Relaxed structures: Fm-3m NaCl(100) on I-42d ZnCN2(100)

6 cells of NaCl(100) on 2 of ZnCN2(100), with [001] along [001]; the film is strained by +4.4% and −1.8% in the plane and −0.2% along its normal. The learned potential PET-MAD placed the film on the substrate, for up to three pairs of terminations. DFT then relaxed up to 6 Å on each side of the interface, with the rest of the substrate held and the rest of the film rigid, and the same atoms of each slab alone.

The interface (40 C, 42 Cl, 80 N, 42 Na and 40 Zn atoms), relaxed in r2SCAN+rVV10:
244
Lattice="5.4492 0 0 0 17.3854 0 0 0 53.76" pbc="T T F"
C 4.766 2.172 6.944
C 4.766 10.865 6.944
N 0.304 1.459 6.956
N 3.779 2.885 6.974
N 0.304 10.152 6.956
N 3.779 11.578 6.974
Zn 2.032 2.195 7.114
Zn 2.032 10.888 7.114
N 2.441 0.159 8.109
N 1.641 4.176 8.112
N 2.441 8.852 8.109
N 1.641 12.868 8.112
Zn 0.622 0.336 8.744
C 0.643 4.594 8.654
C 3.441 8.445 8.653
Zn 0.622 9.029 8.744
C 0.643 13.287 8.654
C 3.441 17.138 8.653
Zn 3.465 4.012 8.764
Zn 3.465 12.705 8.764
N 5.055 4.994 9.178
N 4.485 8.055 9.175
N 5.055 13.687 9.178
N 4.485 16.748 9.175
N 0.913 1.716 10.237
N 3.174 2.633 10.245
N 0.913 10.409 10.237
N 3.174 11.326 10.245
C 2.043 2.175 10.283
C 2.043 10.868 10.283
Zn 4.767 6.527 10.41
Zn 4.767 15.22 10.41
Zn 4.771 2.173 11.277
Zn 4.771 10.866 11.277
N 3.147 5.99 11.429
C 2.044 6.518 11.404
N 0.941 7.046 11.435
N 3.147 14.683 11.429
C 2.044 15.21 11.404
N 0.941 15.739 11.435
N 4.52 0.618 12.504
N 5.016 3.728 12.504
N 4.52 9.311 12.504
N 5.016 12.421 12.504
C 3.406 0.582 13.012
C 0.681 3.764 13.012
Zn 3.406 4.741 13.012
Zn 0.681 8.298 13.012
C 3.406 9.275 13.012
C 0.681 12.457 13.012
Zn 3.406 13.434 13.012
Zn 0.681 16.991 13.012
N 2.291 0.618 13.521
N 1.796 3.728 13.521
N 2.291 9.311 13.521
N 1.796 12.421 13.521
N 3.653 6.011 14.567
C 4.768 6.519 14.603
N 0.433 7.028 14.567
N 3.653 14.704 14.567
C 4.768 15.212 14.603
N 0.433 15.721 14.567
Zn 2.043 2.173 14.79
Zn 2.043 10.866 14.79
Zn 2.043 6.519 15.58
Zn 2.043 15.212 15.58
N 0.433 1.665 15.804
C 4.768 2.173 15.767
N 3.653 2.682 15.804
N 0.433 10.357 15.804
C 4.768 10.866 15.767
N 3.653 11.374 15.804
N 1.796 4.965 16.85
N 2.291 8.074 16.85
N 1.796 13.657 16.85
N 2.291 16.767 16.85
Zn 0.681 0.395 17.358
Zn 3.406 3.951 17.358
C 0.681 4.928 17.358
C 3.406 8.111 17.358
Zn 0.681 9.088 17.358
Zn 3.406 12.644 17.358
C 0.681 13.621 17.358
C 3.406 16.803 17.358
N 5.016 4.965 17.867
N 4.52 8.074 17.867
N 5.016 13.657 17.867
N 4.52 16.767 17.867
N 0.929 1.665 18.913
C 2.043 2.173 18.95
N 3.158 2.682 18.913
N 0.929 10.357 18.913
C 2.043 10.866 18.95
N 3.158 11.374 18.913
Zn 4.768 6.519 19.137
Zn 4.768 15.212 19.137
Zn 4.768 2.173 19.927
Zn 4.768 10.866 19.927
C 2.043 6.519 20.114
C 2.043 15.212 20.114
N 3.158 6.011 20.15
N 0.929 7.028 20.15
N 3.158 14.704 20.15
N 0.929 15.721 20.15
N 4.52 0.618 21.197
N 5.016 3.728 21.197
N 4.52 9.311 21.197
N 5.016 12.421 21.197
C 3.406 0.582 21.705
C 0.681 3.764 21.705
Zn 3.406 4.741 21.705
Zn 0.681 8.298 21.705
C 3.406 9.275 21.705
C 0.681 12.457 21.705
Zn 3.406 13.434 21.705
Zn 0.681 16.991 21.705
N 2.291 0.618 22.213
N 1.796 3.728 22.213
N 2.291 9.311 22.213
N 1.796 12.421 22.213
N 3.683 5.963 23.295
C 4.769 6.526 23.325
N 0.406 7.091 23.303
N 3.634 14.699 23.281
C 4.753 15.203 23.3
N 0.423 15.698 23.251
Zn 1.978 2.127 23.468
Zn 2.116 10.91 23.454
Zn 2.046 6.524 24.233
C 4.691 2.209 24.444
C 4.86 10.844 24.423
N 3.75 11.345 24.44
Zn 2.021 15.211 24.368
N 0.358 1.728 24.482
N 3.558 2.683 24.487
N 0.534 10.355 24.475
N 1.571 5.056 25.481
N 2.534 8.005 25.479
N 1.871 13.606 25.582
N 2.135 16.764 25.601
Zn 3.186 4.053 25.841
Zn 0.903 8.988 25.834
Zn 3.521 12.689 25.979
Zn 0.548 0.355 26.052
C 0.512 4.862 26.058
C 3.592 8.177 26.062
C 3.255 16.942 26.124
C 0.778 13.48 26.153
N 4.327 17.07 26.646
N 4.909 4.668 26.652
N 4.648 8.35 26.659
N 5.156 13.399 26.709
N 3.397 11.243 27.523
N 0.727 1.777 27.594
C 1.809 2.354 27.627
N 2.837 3.009 27.637
N 1.243 10.096 27.604
C 2.296 10.703 27.574
Zn 4.749 3.062 27.904
Zn 4.79 9.936 27.93
Na 4.696 13 29.095
Cl 2.109 6.584 29.984
Na 4.837 6.592 30.032
Na 5.068 0.679 30.065
Cl 5.012 3.756 30.127
Cl 1.932 12.597 30.105
Na 2.284 3.723 30.186
Cl 4.624 9.374 30.153
Na 1.903 9.773 30.221
Na 2.145 15.429 30.172
Cl 4.869 15.427 30.16
Cl 2.342 0.875 30.3
Cl 4.845 6.635 32.849
Na 2.12 6.659 32.836
Cl 4.935 0.902 32.932
Cl 2.177 3.797 32.911
Cl 2.06 9.521 32.898
Cl 4.803 12.406 32.946
Na 2.08 12.524 32.851
Na 4.86 15.262 32.897
Na 2.207 0.821 32.968
Na 4.901 3.714 32.992
Na 4.785 9.633 32.992
Cl 2.136 15.365 32.951
Cl 2.13 0.86 35.7
Na 4.854 0.86 35.7
Na 2.13 3.757 35.7
Cl 4.854 3.757 35.7
Cl 2.13 6.655 35.7
Na 4.854 6.655 35.7
Na 2.13 9.553 35.7
Cl 4.854 9.553 35.7
Cl 2.13 12.45 35.7
Na 4.854 12.45 35.7
Na 2.13 15.348 35.7
Cl 4.854 15.348 35.7
Na 2.13 0.86 38.471
Cl 4.854 0.86 38.471
Cl 2.13 3.757 38.471
Na 4.854 3.757 38.471
Na 2.13 6.655 38.471
Cl 4.854 6.655 38.471
Cl 2.13 9.553 38.471
Na 4.854 9.553 38.471
Na 2.13 12.45 38.471
Cl 4.854 12.45 38.471
Cl 2.13 15.348 38.471
Na 4.854 15.348 38.471
Cl 2.13 0.86 41.241
Na 4.854 0.86 41.241
Na 2.13 3.757 41.241
Cl 4.854 3.757 41.241
Cl 2.13 6.655 41.241
Na 4.854 6.655 41.241
Na 2.13 9.553 41.241
Cl 4.854 9.553 41.241
Cl 2.13 12.45 41.241
Na 4.854 12.45 41.241
Na 2.13 15.348 41.241
Cl 4.854 15.348 41.241
Na 2.141 0.868 44.03
Cl 4.859 0.858 43.999
Cl 2.134 3.756 43.999
Na 4.865 3.765 44.03
Na 2.141 6.663 44.03
Cl 4.859 6.653 43.999
Cl 2.134 9.551 43.999
Na 4.865 9.56 44.03
Cl 4.859 12.448 43.999
Na 2.141 12.458 44.03
Cl 2.134 15.346 43.999
Na 4.865 15.355 44.03
Na 4.858 0.862 46.728
Na 2.134 3.76 46.728
Na 4.858 6.657 46.728
Na 2.134 9.555 46.728
Na 4.858 12.452 46.728
Na 2.134 15.35 46.728
Cl 2.133 0.859 46.833
Cl 4.858 3.757 46.833
Cl 2.133 6.654 46.833
Cl 4.858 9.552 46.833
Cl 2.133 12.449 46.833
Cl 4.858 15.347 46.833

The strained slab of Fm-3m NaCl(100) alone (42 Cl and 42 Na atoms), relaxed in r2SCAN+rVV10:
84
Lattice="5.4492 0 0 0 17.3854 0 0 0 30.24" pbc="T T F"
Cl 2.124 0.858 6.761
Cl 4.847 3.762 6.758
Cl 2.124 6.648 6.761
Cl 4.848 9.539 6.762
Cl 2.124 12.435 6.766
Cl 4.848 15.341 6.765
Na 4.848 0.858 6.868
Na 2.122 3.757 6.867
Na 4.849 6.636 6.866
Na 2.123 9.543 6.867
Na 4.848 12.44 6.867
Na 2.124 15.344 6.867
Na 2.126 0.85 9.555
Cl 4.848 0.854 9.59
Na 4.844 3.75 9.554
Cl 2.122 3.751 9.59
Na 2.125 6.648 9.555
Cl 4.847 6.645 9.592
Cl 2.122 9.544 9.593
Na 4.847 9.542 9.553
Na 2.128 12.438 9.558
Cl 4.849 12.443 9.591
Cl 2.123 15.342 9.59
Na 4.848 15.34 9.555
Cl 2.12 0.853 12.35
Na 4.845 0.853 12.35
Na 2.12 3.75 12.35
Cl 4.845 3.75 12.35
Cl 2.12 6.648 12.35
Na 4.845 6.648 12.35
Na 2.12 9.546 12.35
Cl 4.845 9.546 12.35
Cl 2.12 12.443 12.35
Na 4.845 12.443 12.35
Na 2.12 15.341 12.35
Cl 4.845 15.341 12.35
Na 2.12 0.853 15.12
Cl 4.845 0.853 15.12
Cl 2.12 3.75 15.12
Na 4.845 3.75 15.12
Na 2.12 6.648 15.12
Cl 4.845 6.648 15.12
Cl 2.12 9.546 15.12
Na 4.845 9.546 15.12
Na 2.12 12.443 15.12
Cl 4.845 12.443 15.12
Cl 2.12 15.341 15.12
Na 4.845 15.341 15.12
Cl 2.12 0.853 17.89
Na 4.845 0.853 17.89
Na 2.12 3.75 17.89
Cl 4.845 3.75 17.89
Cl 2.12 6.648 17.89
Na 4.845 6.648 17.89
Na 2.12 9.546 17.89
Cl 4.845 9.546 17.89
Cl 2.12 12.443 17.89
Na 4.845 12.443 17.89
Na 2.12 15.341 17.89
Cl 4.845 15.341 17.89
Cl 4.849 0.851 20.648
Cl 2.125 3.749 20.648
Cl 4.849 6.646 20.648
Cl 2.125 9.544 20.648
Cl 4.849 12.441 20.648
Cl 2.125 15.339 20.648
Na 2.131 0.861 20.679
Na 4.856 3.758 20.679
Na 2.131 6.656 20.679
Na 4.856 9.553 20.679
Na 2.131 12.451 20.679
Na 4.856 15.348 20.679
Na 4.849 0.855 23.377
Na 2.124 3.753 23.377
Na 4.849 6.65 23.377
Na 2.124 9.548 23.377
Na 4.849 12.445 23.377
Na 2.124 15.343 23.377
Cl 2.124 0.852 23.482
Cl 4.848 3.75 23.482
Cl 2.124 6.647 23.482
Cl 4.848 9.545 23.482
Cl 2.124 12.442 23.482
Cl 4.848 15.34 23.482

The interface (40 C, 42 Cl, 80 N, 42 Na and 40 Zn atoms), relaxed in r2SCAN+rVV10:
244
Lattice="5.4492 0 0 0 17.3854 0 0 0 56" pbc="T T F"
N 1.839 4.69 7.351
N 1.839 13.383 7.351
C 0.747 4.885 7.783
C 0.747 13.578 7.783
Zn 3.452 4.082 8.104
Zn 3.452 12.775 8.104
N 5.048 5.148 8.213
N 5.048 13.841 8.213
N 3.368 2.524 9.21
N 3.368 11.217 9.21
C 2.213 2.099 9.447
C 2.213 10.792 9.447
N 1.129 1.661 9.664
N 1.129 10.354 9.664
Zn 4.955 6.158 9.833
Zn 4.955 14.85 9.833
Zn 4.859 2.085 10.36
Zn 4.859 10.778 10.36
N 3.218 6.002 10.647
C 2.121 6.527 10.597
N 1.005 7.024 10.646
N 3.218 14.695 10.647
C 2.121 15.22 10.597
N 1.005 15.717 10.646
N 5.037 3.784 11.601
N 5.037 12.476 11.601
N 4.534 0.599 11.695
N 4.534 9.292 11.695
C 0.687 3.777 12.137
C 0.687 12.469 12.137
C 3.432 0.566 12.216
Zn 3.415 4.7 12.242
Zn 0.716 8.321 12.189
C 3.432 9.259 12.216
Zn 3.415 13.393 12.242
Zn 0.716 17.014 12.189
N 2.33 0.595 12.741
N 1.787 3.708 12.664
N 2.33 9.288 12.741
N 1.787 12.4 12.664
N 3.653 6.011 13.731
N 0.433 7.028 13.731
N 3.653 14.704 13.731
N 0.433 15.721 13.731
C 4.768 6.519 13.767
C 4.768 15.212 13.767
Zn 2.043 2.173 13.955
Zn 2.043 10.866 13.955
Zn 2.043 6.519 14.744
Zn 2.043 15.212 14.744
C 4.768 2.173 14.932
C 4.768 10.866 14.932
N 0.433 1.665 14.968
N 3.653 2.682 14.968
N 0.433 10.357 14.968
N 3.653 11.374 14.968
N 1.796 4.965 16.014
N 2.291 8.074 16.014
N 1.796 13.657 16.014
N 2.291 16.767 16.014
Zn 0.681 0.395 16.523
Zn 3.406 3.951 16.523
C 0.681 4.928 16.523
C 3.406 8.111 16.523
Zn 0.681 9.088 16.523
Zn 3.406 12.644 16.523
C 0.681 13.621 16.523
C 3.406 16.803 16.523
N 5.016 4.965 17.031
N 4.52 8.074 17.031
N 5.016 13.657 17.031
N 4.52 16.767 17.031
N 0.929 1.665 18.078
C 2.043 2.173 18.114
N 3.158 2.682 18.078
N 0.929 10.357 18.078
C 2.043 10.866 18.114
N 3.158 11.374 18.078
Zn 4.768 6.519 18.301
Zn 4.768 15.212 18.301
Zn 4.768 2.173 19.091
Zn 4.768 10.866 19.091
N 3.158 6.011 19.314
C 2.043 6.519 19.278
N 0.929 7.028 19.314
N 3.158 14.704 19.314
C 2.043 15.212 19.278
N 0.929 15.721 19.314
N 4.52 0.618 20.361
N 5.016 3.728 20.361
N 4.52 9.311 20.361
N 5.016 12.421 20.361
C 3.406 0.582 20.869
C 0.681 3.764 20.869
Zn 3.406 4.741 20.869
Zn 0.681 8.298 20.869
C 3.406 9.275 20.869
C 0.681 12.457 20.869
Zn 3.406 13.434 20.869
Zn 0.681 16.991 20.869
N 2.291 0.618 21.378
N 1.796 3.728 21.378
N 2.291 9.311 21.378
N 1.796 12.421 21.378
N 3.653 6.011 22.424
N 0.433 7.028 22.424
N 3.653 14.704 22.424
N 0.433 15.721 22.424
C 4.768 6.519 22.46
C 4.768 15.212 22.46
Zn 2.043 2.173 22.647
Zn 2.043 10.866 22.647
Zn 2.043 6.519 23.437
Zn 2.043 15.212 23.437
C 4.768 2.173 23.624
C 4.768 10.866 23.624
N 0.433 1.665 23.661
N 3.653 2.682 23.661
N 0.433 10.357 23.661
N 3.653 11.374 23.661
N 2.379 16.796 24.649
N 1.708 4.983 24.701
N 2.332 8.079 24.682
N 1.809 13.664 24.719
Zn 3.342 4.005 25.122
Zn 0.747 0.362 25.184
C 3.436 8.088 25.213
Zn 0.703 9.05 25.226
Zn 3.445 12.69 25.165
C 3.492 16.77 25.162
C 0.621 4.898 25.253
C 0.724 13.574 25.275
N 4.613 16.689 25.64
N 4.541 8.032 25.735
N 4.985 4.861 25.825
N 5.091 13.552 25.855
N 0.876 1.684 26.727
N 3.096 2.692 26.667
N 1.029 10.381 26.721
N 3.261 11.374 26.748
C 1.996 2.183 26.754
C 2.157 10.86 26.781
Zn 4.771 6.539 27.129
Zn 5.08 15.331 27.062
Zn 4.835 2.687 27.431
Zn 5.01 11.359 27.529
N 1.382 15.664 27.712
N 1.004 6.967 27.91
C 2.494 15.372 28.021
C 2.1 6.517 28.052
N 3.258 6.072 28.249
N 3.675 15.109 28.362
N 5.056 3.671 29.065
N 5.324 12.273 29.174
C 0.784 3.538 29.445
Zn 3.386 4.599 29.518
C 1.047 12.642 29.467
Zn 3.924 13.604 29.558
N 1.921 3.345 29.787
N 2.119 12.98 29.846
Cl 2.908 5.432 31.824
Na 5.251 10.906 31.85
Cl 4.844 14.061 31.821
Na 2.395 2.157 31.868
Cl 5.394 8.086 31.921
Cl 2.324 16.755 31.934
Na 5.056 16.914 31.944
Na 0.148 5.226 32.047
Na 2.662 8.2 31.98
Cl 5.11 2.307 32.121
Cl 2.539 10.898 32.122
Na 2.137 13.901 32.094
Cl 2.474 2.341 34.746
Na 5.296 8.136 34.707
Cl 5.231 11.045 34.737
Na 2.427 16.827 34.714
Na 5.201 2.294 34.79
Na 2.631 5.201 34.767
Cl 5.349 5.223 34.754
Cl 2.572 8.055 34.772
Na 2.506 10.966 34.789
Cl 2.38 13.907 34.774
Na 5.097 13.903 34.774
Cl 5.151 16.761 34.751
Na 2.497 2.312 37.535
Cl 5.222 2.312 37.535
Cl 2.497 5.209 37.535
Na 5.222 5.209 37.535
Na 2.497 8.107 37.535
Cl 5.222 8.107 37.535
Cl 2.497 11.005 37.535
Na 5.222 11.005 37.535
Na 2.497 13.902 37.535
Cl 5.222 13.902 37.535
Cl 2.497 16.8 37.535
Na 5.222 16.8 37.535
Cl 2.497 2.312 40.305
Na 5.222 2.312 40.305
Na 2.497 5.209 40.305
Cl 5.222 5.209 40.305
Cl 2.497 8.107 40.305
Na 5.222 8.107 40.305
Na 2.497 11.005 40.305
Cl 5.222 11.005 40.305
Cl 2.497 13.902 40.305
Na 5.222 13.902 40.305
Na 2.497 16.8 40.305
Cl 5.222 16.8 40.305
Na 2.497 2.312 43.075
Cl 5.222 2.312 43.075
Cl 2.497 5.209 43.075
Na 5.222 5.209 43.075
Na 2.497 8.107 43.075
Cl 5.222 8.107 43.075
Cl 2.497 11.005 43.075
Na 5.222 11.005 43.075
Na 2.497 13.902 43.075
Cl 5.222 13.902 43.075
Cl 2.497 16.8 43.075
Na 5.222 16.8 43.075
Cl 2.502 2.31 45.833
Cl 5.227 5.207 45.833
Cl 2.502 8.105 45.833
Cl 5.227 11.003 45.833
Cl 2.502 13.9 45.833
Cl 5.227 16.798 45.833
Na 5.233 2.32 45.864
Na 2.509 5.217 45.864
Na 5.233 8.115 45.864
Na 2.509 11.012 45.864
Na 5.233 13.91 45.864
Na 2.509 16.807 45.864
Na 2.502 2.314 48.562
Na 5.226 5.212 48.562
Na 2.502 8.109 48.562
Na 5.226 11.007 48.562
Na 2.502 13.904 48.562
Na 5.226 16.802 48.562
Cl 5.226 2.311 48.667
Cl 2.501 5.209 48.667
Cl 5.226 8.106 48.667
Cl 2.501 11.004 48.667
Cl 5.226 13.901 48.667
Cl 2.501 16.799 48.667
